Relaxed crystal structures

In4GeS3 (I4/mmm), relaxed in r2SCAN:
{"group": "I4/mmm", "cell": {"a": 5.621, "c": 11.213}, "sites": [["In", "4c", 0, 0.5, 0], ["In", "4e", 0, 0, 0.2475], ["Ge", "2a", 0, 0, 0], ["S", "2b", 0, 0, 0.5], ["S", "4d", 0, 0.5, 0.25]]}

SrIrIn2 (Cmcm), relaxed in PBEsol:
{"group": "Cmcm", "cell": {"a": 4.287, "b": 10.875, "c": 8.054}, "sites": [["Sr", "4c", 0, 0.0614, 0.25], ["Ir", "4c", 0, 0.7806, 0.25], ["In", "8f", 0, 0.3464, 0.0523]]}

PdAuIn2 (P-3m1), relaxed in r2SCAN:
{"group": "P-3m1", "cell": {"a": 4.235, "c": 5.483}, "sites": [["Pd", "1a", 0, 0, 0], ["Au", "1b", 0, 0, 0.5], ["In", "2d", "1/3", "2/3", 0.2332]]}

PdAuIn2 (Fm-3m), relaxed in r2SCAN:
{"group": "Fm-3m", "cell": {"a": 6.686}, "sites": [["Pd", "4a", 0, 0, 0], ["Au", "4b", 0.5, 0.5, 0.5], ["In", "8c", 0.25, 0.25, 0.25]]}

Y2RuIn (P4/mmm), relaxed in r2SCAN:
{"group": "P4/mmm", "cell": {"a": 3.492, "c": 7.605}, "sites": [["Y", "2g", 0, 0, 0.2142], ["Ru", "1c", 0.5, 0.5, 0], ["In", "1d", 0.5, 0.5, 0.5]]}
